Relaxed structures from a DFT study of Hg on In's site in In2O3 (Ia-3)

They can include metastable forms and reference structures, such as a clean host or a free molecule. Learned potentials proposed many of the starting structures, and made any amorphous part.

A periodic cell (HgIn63O96, charge -1), relaxed in DD-r2SCAN (23.2% exact exchange):
160
Lattice="-10.079 0 10.079 -10.079 0 -10.079 0 -10.079 -10.079" pbc="T T T"
O -8.88 -8.972 -16.675
O -11.627 -8.887 -16.222
In -10.076 -7.559 -15.461
In -7.56 -9.737 -15.118
O -13.56 -8.889 -14.013
O -8.975 -8.52 -13.932
O -11.185 -6.595 -13.93
O -6.231 -8.971 -13.569
In -4.698 -10.077 -12.602
In -12.602 -7.56 -12.601
In -7.557 -7.564 -12.594
In -10.42 -5.039 -12.598
O -11.276 -8.974 -11.641
O -8.889 -6.146 -11.638
O -14.012 -8.52 -11.265
O -3.938 -8.515 -11.304
O -6.141 -6.584 -11.28
O -11.185 -3.484 -11.266
O -8.54 -8.899 -11.203
O -11.638 -6.228 -11.187
In -10.078 -7.563 -10.424
In -12.602 -9.736 -10.079
In -2.505 -9.735 -10.087
In -7.555 -5.382 -10.078
In -12.6 -4.697 -10.077
In -15.12 -7.559 -9.736
In -5.033 -7.557 -9.746
In -10.077 -2.519 -9.735
O -6.649 -8.807 -9.079
O -16.677 -8.89 -8.974
O -13.561 -6.23 -8.976
O -3.478 -6.195 -8.974
O -8.521 -3.848 -8.974
O -11.627 -1.192 -8.975
O -11.193 -8.518 -8.896
O -1.053 -8.523 -8.887
O -8.985 -6.588 -8.896
O -14.002 -3.482 -8.889
O -3.761 -8.89 -8.598
O -13.934 -8.974 -8.522
O -16.304 -6.147 -8.521
O -6.228 -6.123 -8.529
O -11.262 -3.939 -8.521
O -8.88 -1.107 -8.521
In -17.637 -7.557 -7.559
In -12.603 -7.56 -7.56
In -7.562 -7.569 -7.577
In -2.499 -7.546 -7.572
In -14.776 -5.038 -7.557
In -9.735 -5.043 -7.557
In -4.697 -5.041 -7.561
In -7.558 -2.522 -7.558
In -10.41 0 -7.559
In -12.578 -2.533 -7.546
O -8.918 -8.974 -6.604
O -11.273 -6.15 -6.6
O -1.183 -6.139 -6.596
O -16.307 -3.956 -6.589
O -6.225 -3.932 -6.596
O -13.841 -1.189 -6.519
O -16.224 -8.523 -6.232
O -14.016 -6.612 -6.232
O -3.923 -6.596 -6.228
O -8.964 -3.485 -6.228
O -11.132 -1.557 -6.231
O -11.649 -8.891 -6.147
O -6.269 -8.403 -6.141
O -18.6 -6.231 -6.143
O -8.537 -6.219 -6.15
O -13.556 -3.884 -6.143
O -3.482 -3.848 -6.141
O -6.598 -1.189 -6.144
In -10.075 -7.563 -5.387
In -15.112 -2.521 -5.371
In -5.041 -2.52 -5.381
In -7.556 -9.735 -5.047
In -12.596 -5.391 -5.039
In -2.521 -5.382 -5.04
In -17.634 -4.697 -5.04
In -7.559 -4.705 -5.042
In -12.585 -0.344 -5.03
In -15.121 -7.559 -4.7
In -5.048 -7.554 -4.695
In -10.07 -2.524 -4.695
O -13.563 -8.889 -3.945
O -11.183 -6.6 -3.853
O -16.68 -6.235 -3.937
O -6.604 -6.213 -3.911
O -11.634 -3.853 -3.931
O -1.559 -3.851 -3.93
O -6.147 -3.479 -3.857
O -3.933 -1.559 -3.852
O -8.521 -1.188 -3.934
O -8.977 -8.518 -3.847
O -16.22 -3.495 -3.838
O -14.018 -1.564 -3.813
O -6.226 -8.974 -3.452
O -13.929 -6.144 -3.486
O -3.853 -6.144 -3.481
O -18.968 -3.933 -3.479
O -8.89 -3.934 -3.481
O -11.266 -1.11 -3.478
In -9.738 -10.077 -2.519
In -12.6 -7.558 -2.524
In -7.558 -7.562 -2.518
In -15.46 -5.039 -2.519
In -10.42 -5.039 -2.519
In -5.387 -5.039 -2.519
In -17.636 -2.515 -2.523
In -12.6 -2.521 -2.514
In -7.558 -2.517 -2.52
In -2.523 -2.519 -2.516
In -14.777 -0.002 -2.516
In -9.738 -0.002 -2.519
O -11.266 -8.969 -1.561
O -8.89 -6.145 -1.557
O -13.929 -3.935 -1.553
O -3.853 -3.935 -1.557
O -6.225 -1.105 -1.587
O -16.31 -1.108 -1.549
O -6.147 -6.6 -1.181
O -11.183 -3.479 -1.186
O -19.054 -1.558 -1.185
O -8.977 -1.561 -1.191
O -8.521 -8.891 -1.104
O -11.634 -6.226 -1.108
O -6.604 -3.865 -1.128
O -16.679 -3.844 -1.101
O -13.563 -1.189 -1.093
O -3.481 -1.19 -1.104
In -10.07 -7.555 -0.343
In -15.121 -2.52 -0.339
In -5.048 -2.525 -0.344
In -7.559 -5.374 0.004
In -12.596 -4.688 0.001
In -17.639 -0.343 0.001
In -7.556 -0.344 0.009
In -10.075 -2.516 0.349
O -8.538 -3.86 1.112
O -6.269 -1.676 1.102
O -11.649 -1.188 1.108
O -8.964 -6.594 1.19
O -14.016 -3.467 1.194
O -16.224 -1.555 1.194
O -11.273 -3.929 1.562
O -8.918 -1.105 1.566
In -9.735 -5.036 2.519
In -12.603 -2.518 2.521
In -7.563 -2.51 2.539
In -15.463 0 2.52
In -10.433 0 2.52
Hg -5.336 0 2.52
O -13.934 -1.105 3.484
O -8.985 -3.491 3.858
O -11.193 -1.561 3.857
O -6.649 -1.272 4.04
In -12.602 -0.343 5.04
In -10.078 -2.516 5.386
O -8.54 -1.18 6.165
O -11.276 -1.104 6.602

A periodic cell (HgIn63O96, charge +1), relaxed in r2SCAN:
160
Lattice="-10.1569 0 10.1569 -10.1569 0 -10.1569 0 -10.1569 -10.1569" pbc="T T T"
In -10.495 -10.144 -17.769
O -8.959 -9.048 -16.786
O -11.727 -8.952 -16.342
In -10.157 -7.617 -15.563
In -7.612 -9.829 -15.221
O -13.671 -8.935 -14.111
O -9.03 -8.591 -14.029
O -11.285 -6.643 -14.029
O -6.272 -9.104 -13.606
In -14.896 -10.152 -12.688
In -9.813 -10.156 -12.695
In -12.704 -7.61 -12.686
In -7.611 -7.625 -12.686
In -10.502 -5.079 -12.695
O -11.345 -9.032 -11.727
O -8.97 -6.203 -11.727
O -8.575 -8.964 -11.266
O -14.112 -8.588 -11.346
O -3.958 -8.547 -11.347
O -6.203 -6.647 -11.346
O -11.74 -6.271 -11.266
O -11.308 -3.518 -11.345
In -10.157 -7.618 -10.501
In -12.69 -9.815 -10.157
In -2.508 -9.775 -10.158
In -7.624 -5.42 -10.157
In -12.676 -4.748 -10.143
In -15.246 -7.632 -9.81
In -5.069 -7.603 -9.81
In -10.172 -2.523 -9.818
O -8.619 -3.882 -9.052
O -16.811 -8.97 -9.022
O -6.631 -8.993 -9.026
O -11.273 -8.584 -8.962
O -1.108 -8.576 -8.951
O -9.042 -6.651 -8.962
O -3.504 -6.265 -9.022
O -13.684 -6.244 -9.026
O -14.149 -3.496 -8.952
O -11.736 -1.192 -9.022
O -14.039 -9.032 -8.586
O -3.868 -9.024 -8.579
O -16.447 -6.212 -8.579
O -6.276 -6.204 -8.586
O -11.392 -3.954 -8.578
O -8.969 -1.114 -8.593
In -5.385 -10.102 -7.575
In -17.782 -7.634 -7.602
In -12.695 -7.621 -7.618
In -7.62 -7.614 -7.618
In -2.533 -7.602 -7.602
In -14.929 -5.134 -7.575
In -9.82 -5.079 -7.621
In -4.732 -5.075 -7.615
In -12.662 -2.509 -7.578
In -7.627 -2.539 -7.626
O -8.954 -9.043 -6.659
O -11.361 -6.192 -6.659
O -6.282 -3.964 -6.665
O -1.199 -6.187 -6.629
O -16.439 -3.965 -6.64
O -14.033 -1.113 -6.64
O -6.194 -8.569 -6.264
O -14.121 -6.666 -6.263
O -9.053 -3.503 -6.291
O -11.263 -1.549 -6.255
O -11.72 -8.959 -6.203
O -16.353 -8.595 -6.246
O -3.962 -6.64 -6.246
O -18.745 -6.283 -6.185
O -8.594 -6.276 -6.203
O -13.672 -3.889 -6.242
O -3.504 -3.877 -6.199
O -6.653 -1.201 -6.199
In -10.157 -7.618 -5.426
In -15.236 -2.539 -5.423
In -5.079 -2.539 -5.435
In -7.617 -9.81 -5.084
In -12.698 -5.426 -5.083
In -2.546 -5.406 -5.064
In -17.782 -4.754 -5.057
In -7.622 -4.735 -5.098
In -12.69 -0.324 -5.057
In -15.231 -7.639 -4.712
In -5.084 -7.597 -4.712
In -10.161 -2.545 -4.732
O -13.653 -8.955 -3.968
O -16.802 -6.3 -3.954
O -6.662 -6.281 -3.969
O -11.754 -3.874 -3.974
O -9.038 -8.591 -3.893
O -11.277 -6.644 -3.893
O -1.581 -3.868 -3.938
O -16.349 -3.519 -3.887
O -6.205 -3.502 -3.904
O -14.123 -1.559 -3.887
O -3.953 -1.576 -3.904
O -8.579 -1.209 -3.938
O -6.273 -9.045 -3.513
O -14.042 -6.19 -3.513
O -19.12 -3.964 -3.5
O -8.989 -3.982 -3.544
O -11.352 -1.114 -3.499
O -3.886 -6.13 -3.448
In -9.804 -10.15 -2.546
In -12.691 -7.605 -2.54
In -7.624 -7.631 -2.541
In -15.576 -5.083 -2.531
In -10.511 -5.085 -2.546
In -5.491 -5.074 -2.531
In -7.645 -2.589 -2.546
In -17.771 -2.541 -2.538
In -12.701 -2.537 -2.537
In -2.513 -2.488 -2.545
In -4.668 -0.005 -2.53
O -11.331 -9.009 -1.584
O -8.984 -6.227 -1.583
O -14.038 -3.959 -1.569
O -16.434 -1.119 -1.569
O -3.981 -3.84 -1.474
O -6.179 -1.235 -1.475
O -6.2 -6.687 -1.191
O -6.806 -3.994 -1.219
O -11.259 -3.499 -1.209
O -19.212 -1.579 -1.208
O -9.007 -1.56 -1.187
O -3.352 -1.084 -1.219
O -8.578 -8.973 -1.115
O -11.736 -6.262 -1.115
O -16.807 -3.884 -1.115
O -13.664 -1.195 -1.115
In -10.157 -7.618 -0.351
In -15.236 -2.539 -0.342
Hg -5.08 -2.541 -0.209
In -7.65 -5.461 -0.001
In -12.695 -4.729 0
In -17.776 -0.35 0
In -7.638 -0.331 0.012
In -10.143 -2.555 0.339
O -8.579 -3.887 1.135
O -11.695 -1.196 1.104
O -9.05 -6.66 1.206
O -14.114 -3.503 1.196
O -16.358 -1.575 1.195
O -6.164 -1.585 1.203
O -11.346 -3.964 1.564
O -8.922 -1.124 1.578
In -9.82 -5.092 2.544
In -12.688 -2.539 2.531
In -15.583 -0.003 2.542
In -10.495 0 2.536
In -7.652 -2.569 2.578
O -14.033 -1.114 3.492
O -9.052 -3.529 3.901
O -11.261 -1.575 3.865
O -6.643 -1.189 3.913
In -12.693 -0.343 5.059
In -10.154 -2.533 5.425
O -8.562 -1.204 6.181
O -11.325 -1.096 6.613

A periodic cell (HgIn63O96, net moment 1 μB), relaxed in r2SCAN:
160
Lattice="-10.1569 0 10.1569 -10.1569 0 -10.1569 0 -10.1569 -10.1569" pbc="T T T"
O -8.963 -9.038 -16.806
O -11.729 -8.956 -16.348
In -10.157 -7.618 -15.579
In -7.622 -9.815 -15.236
O -13.67 -8.959 -14.111
O -9.043 -8.587 -14.039
O -11.272 -6.648 -14.039
O -6.276 -9.042 -13.665
In -14.908 -10.126 -12.669
In -12.695 -7.613 -12.695
In -7.62 -7.622 -12.695
In -10.503 -5.078 -12.695
O -11.356 -9.04 -11.73
O -8.959 -6.195 -11.73
O -11.27 -3.503 -11.363
O -8.589 -8.962 -11.275
O -14.119 -8.575 -11.346
O -3.963 -8.588 -11.342
O -6.196 -6.66 -11.346
O -11.726 -6.274 -11.275
In -10.157 -7.618 -10.502
In -12.696 -9.809 -10.154
In -7.619 -5.426 -10.154
In -12.697 -4.731 -10.163
In -2.545 -9.818 -10.15
In -15.233 -7.606 -9.8
In -5.082 -7.629 -9.8
In -10.158 -2.543 -9.809
O -6.658 -8.956 -9.045
O -16.805 -8.949 -9.038
O -11.275 -8.589 -8.965
O -1.122 -8.587 -8.956
O -9.04 -6.647 -8.965
O -13.658 -6.279 -9.044
O -3.511 -6.286 -9.037
O -8.576 -3.878 -9.042
O -14.116 -3.5 -8.984
O -11.731 -1.199 -9.032
O -3.888 -9.064 -8.565
O -14.042 -9.043 -8.587
O -16.427 -6.172 -8.565
O -6.274 -6.192 -8.588
O -11.336 -3.968 -8.61
O -8.961 -1.114 -8.582
In -15.579 -10.155 -7.614
In -10.503 -10.155 -7.62
In -17.77 -7.613 -7.612
In -12.696 -7.624 -7.616
In -7.619 -7.611 -7.617
In -2.545 -7.622 -7.612
In -14.858 -5.07 -7.61
In -9.812 -5.08 -7.62
In -4.736 -5.08 -7.614
In -12.69 -2.554 -7.62
In -7.618 -2.539 -7.616
In -10.502 0.001 -7.616
O -8.98 -9.014 -6.659
O -11.335 -6.221 -6.659
O -1.195 -6.197 -6.65
O -16.425 -3.959 -6.622
O -6.276 -3.961 -6.649
O -14.048 -1.121 -6.621
O -16.358 -8.591 -6.272
O -6.196 -8.553 -6.27
O -14.119 -6.682 -6.269
O -3.957 -6.644 -6.272
O -13.528 -3.98 -6.306
O -9.047 -3.504 -6.278
O -11.277 -1.559 -6.27
O -11.734 -8.97 -6.194
O -18.743 -6.28 -6.191
O -8.581 -6.265 -6.194
O -3.508 -3.881 -6.193
O -6.65 -1.197 -6.193
In -10.158 -7.618 -5.429
In -5.079 -2.539 -5.423
Hg -15.236 -2.538 -5.322
In -7.637 -9.793 -5.083
In -12.678 -5.443 -5.083
In -2.537 -5.421 -5.079
In -17.789 -4.746 -5.07
In -7.619 -4.731 -5.079
In -12.683 -0.332 -5.069
In -15.233 -7.625 -4.731
In -5.082 -7.61 -4.731
In -10.165 -2.545 -4.735
O -13.663 -8.965 -3.952
O -16.803 -6.276 -3.955
O -6.652 -6.27 -3.952
O -1.562 -3.88 -3.969
O -8.597 -1.198 -3.968
O -9.046 -8.581 -3.878
O -11.269 -6.654 -3.878
O -11.731 -3.883 -3.948
O -6.197 -3.506 -3.884
O -3.961 -1.573 -3.884
O -16.383 -3.54 -3.83
O -14.088 -1.537 -3.829
O -6.283 -9.034 -3.504
O -14.033 -6.201 -3.503
O -3.882 -6.193 -3.508
O -19.113 -3.961 -3.501
O -8.964 -3.965 -3.511
O -11.359 -1.117 -3.5
In -9.816 -10.151 -2.537
In -12.694 -7.623 -2.533
In -7.621 -7.612 -2.533
In -15.564 -5.109 -2.512
In -10.499 -5.084 -2.537
In -5.426 -5.077 -2.539
In -17.799 -2.53 -2.51
In -12.673 -2.548 -2.509
In -7.622 -2.539 -2.545
In -2.536 -2.539 -2.545
In -9.812 0 -2.538
In -4.733 -0.001 -2.539
O -11.355 -9.043 -1.562
O -8.96 -6.193 -1.562
O -14.035 -3.964 -1.561
O -3.88 -3.963 -1.584
O -16.437 -1.114 -1.562
O -6.278 -1.116 -1.584
O -6.195 -6.647 -1.186
O -11.265 -3.519 -1.183
O -19.207 -1.56 -1.183
O -9.045 -1.575 -1.206
O -8.588 -8.957 -1.112
O -11.727 -6.278 -1.112
O -16.804 -3.885 -1.115
O -6.653 -3.882 -1.122
O -13.668 -1.193 -1.114
O -3.504 -1.196 -1.122
In -5.079 -2.539 -0.356
In -10.158 -7.618 -0.337
In -15.236 -2.539 -0.34
In -7.613 -5.417 0.007
In -12.694 -4.743 0.012
In -17.778 -0.336 0.012
In -7.618 -0.348 -0.006
In -10.157 -2.536 0.348
O -8.585 -3.88 1.125
O -11.74 -1.2 1.115
O -9.037 -6.648 1.202
O -14.121 -3.513 1.199
O -16.351 -1.565 1.199
O -6.199 -1.578 1.173
O -8.979 -1.11 1.547
O -11.355 -3.964 1.575
In -9.814 -5.079 2.541
In -12.698 -2.54 2.541
In -7.625 -2.526 2.537
In -5.458 -0.008 2.547
O -14.039 -1.117 3.509
O -6.788 -1.098 3.85
O -9.038 -3.519 3.887
O -11.268 -1.574 3.878
In -12.696 -0.347 5.078
In -10.15 -2.533 5.422
O -8.584 -1.195 6.21
O -11.352 -1.114 6.646

A periodic cell (HgIn63O96, charge -1), relaxed in r2SCAN:
160
Lattice="-10.1569 0 10.1569 -10.1569 0 -10.1569 0 -10.1569 -10.1569" pbc="T T T"
O -8.95 -9.04 -16.805
O -11.718 -8.957 -16.349
In -10.154 -7.618 -15.581
In -7.619 -9.811 -15.235
O -13.663 -8.959 -14.12
O -9.043 -8.585 -14.041
O -11.273 -6.647 -14.039
O -6.277 -9.039 -13.672
In -4.733 -10.155 -12.7
In -12.699 -7.618 -12.699
In -7.615 -7.622 -12.692
In -10.501 -5.078 -12.695
O -11.361 -9.042 -11.732
O -8.959 -6.195 -11.729
O -14.118 -8.584 -11.351
O -3.967 -8.58 -11.39
O -6.19 -6.637 -11.365
O -11.273 -3.509 -11.352
O -8.604 -8.969 -11.291
O -11.729 -6.275 -11.275
In -10.156 -7.621 -10.505
In -12.699 -9.81 -10.156
In -2.525 -9.809 -10.165
In -7.614 -5.424 -10.155
In -12.698 -4.733 -10.155
In -15.237 -7.618 -9.811
In -5.071 -7.616 -9.821
In -10.155 -2.539 -9.81
O -6.702 -8.876 -9.149
O -16.808 -8.96 -9.042
O -11.281 -8.583 -8.966
O -1.063 -8.588 -8.957
O -9.052 -6.64 -8.966
O -13.665 -6.277 -9.043
O -3.503 -6.242 -9.042
O -8.586 -3.879 -9.041
O -14.109 -3.508 -8.959
O -11.718 -1.2 -9.042
O -3.792 -8.957 -8.664
O -14.043 -9.042 -8.586
O -16.429 -6.196 -8.586
O -6.275 -6.173 -8.593
O -11.347 -3.968 -8.586
O -8.95 -1.116 -8.586
In -17.773 -7.615 -7.617
In -12.7 -7.619 -7.618
In -7.621 -7.627 -7.636
In -2.518 -7.604 -7.63
In -14.889 -5.077 -7.615
In -9.809 -5.081 -7.615
In -4.732 -5.079 -7.619
In -12.675 -2.552 -7.604
In -7.616 -2.542 -7.617
In -10.492 0 -7.617
O -8.987 -9.042 -6.657
O -11.358 -6.199 -6.653
O -1.19 -6.188 -6.648
O -16.431 -3.984 -6.641
O -6.272 -3.961 -6.648
O -13.95 -1.199 -6.571
O -16.351 -8.588 -6.279
O -14.123 -6.664 -6.279
O -3.952 -6.648 -6.275
O -9.032 -3.51 -6.274
O -11.221 -1.569 -6.277
O -11.74 -8.961 -6.196
O -6.32 -8.464 -6.186
O -18.742 -6.278 -6.192
O -8.602 -6.266 -6.199
O -13.66 -3.915 -6.192
O -3.507 -3.879 -6.19
O -6.65 -1.196 -6.193
In -10.153 -7.622 -5.429
In -15.228 -2.541 -5.413
In -5.08 -2.539 -5.423
In -7.614 -9.809 -5.086
In -12.694 -5.434 -5.078
In -2.541 -5.424 -5.079
In -17.771 -4.733 -5.079
In -7.617 -4.74 -5.081
In -12.682 -0.347 -5.069
In -15.238 -7.618 -4.735
In -5.087 -7.612 -4.73
In -10.148 -2.543 -4.73
O -13.667 -8.96 -3.974
O -16.81 -6.281 -3.966
O -11.726 -3.884 -3.96
O -1.572 -3.882 -3.959
O -8.586 -1.196 -3.963
O -9.045 -8.583 -3.878
O -11.271 -6.652 -3.884
O -6.657 -6.26 -3.939
O -16.347 -3.52 -3.869
O -6.196 -3.504 -3.889
O -3.962 -1.573 -3.883
O -14.125 -1.577 -3.845
O -6.272 -9.042 -3.478
O -14.039 -6.193 -3.511
O -3.884 -6.193 -3.506
O -19.116 -3.962 -3.505
O -8.96 -3.963 -3.507
O -11.352 -1.12 -3.503
In -9.812 -10.154 -2.539
In -12.697 -7.617 -2.544
In -7.616 -7.621 -2.538
In -15.581 -5.078 -2.539
In -10.501 -5.078 -2.539
In -5.429 -5.079 -2.539
In -17.772 -2.535 -2.543
In -12.697 -2.54 -2.533
In -7.616 -2.536 -2.54
In -2.542 -2.538 -2.535
In -14.89 -0.001 -2.535
In -9.812 -0.002 -2.539
O -11.351 -9.036 -1.575
O -8.96 -6.194 -1.57
O -14.039 -3.964 -1.566
O -3.884 -3.964 -1.571
O -16.434 -1.118 -1.562
O -6.272 -1.114 -1.6
O -6.196 -6.652 -1.189
O -11.271 -3.505 -1.194
O -19.2 -1.572 -1.193
O -9.045 -1.574 -1.199
O -8.585 -8.961 -1.114
O -11.725 -6.273 -1.118
O -16.809 -3.875 -1.111
O -6.656 -3.897 -1.138
O -13.666 -1.197 -1.103
O -3.506 -1.198 -1.114
In -10.148 -7.614 -0.347
In -15.238 -2.539 -0.342
In -5.086 -2.545 -0.347
In -7.617 -5.416 0.004
In -12.694 -4.723 0.001
In -17.776 -0.346 0.001
In -7.614 -0.348 0.008
In -10.153 -2.535 0.352
O -8.602 -3.891 1.122
O -6.321 -1.694 1.108
O -11.74 -1.196 1.118
O -9.032 -6.647 1.197
O -14.123 -3.493 1.202
O -16.351 -1.569 1.201
O -11.358 -3.957 1.575
O -8.987 -1.114 1.58
In -9.81 -5.076 2.538
In -12.7 -2.538 2.541
In -15.583 0 2.54
In -10.514 0 2.54
Hg -5.38 0 2.539
In -7.621 -2.53 2.559
O -14.043 -1.115 3.509
O -9.053 -3.517 3.889
O -11.281 -1.574 3.888
O -6.702 -1.282 4.072
In -12.699 -0.346 5.079
In -10.156 -2.536 5.428
O -8.605 -1.188 6.214
O -11.362 -1.115 6.655
